Relaxed crystal structures

Li2O (Fm-3m), relaxed in PBEsol:
{"group": "Fm-3m", "cell": {"a": 4.58}, "sites": [["O", "4a", 0, 0, 0], ["Li", "8c", 0.25, 0.25, 0.25]]}

Li2O (P4/n), relaxed in r2SCAN:
{"group": "P4/n", "origin": 2, "cell": {"a": 7.308, "c": 4.627}, "sites": [["O", "8g", 0.1289, 0.5651, 0.2437], ["O", "2c", 0.25, 0.25, 0.8017], ["Li", "8g", 0.1211, 0.4388, 0.5989], ["Li", "8g", 0.3412, 0.4562, 0.0532], ["Li", "2a", 0.25, 0.75, 0], ["Li", "2b", 0.25, 0.75, 0.5]]}

K2O (P4/n), no spin, relaxed in r2SCAN:
{"group": "P4/n", "origin": 2, "cell": {"a": 10.074, "c": 6.336}, "sites": [["O", "8g", 0.1172, 0.5758, 0.2442], ["O", "2c", 0.25, 0.25, 0.8199], ["K", "8g", 0.14, 0.4596, 0.6199], ["K", "8g", 0.3393, 0.4556, 0.0663], ["K", "2a", 0.25, 0.75, 0], ["K", "2b", 0.25, 0.75, 0.5]]}
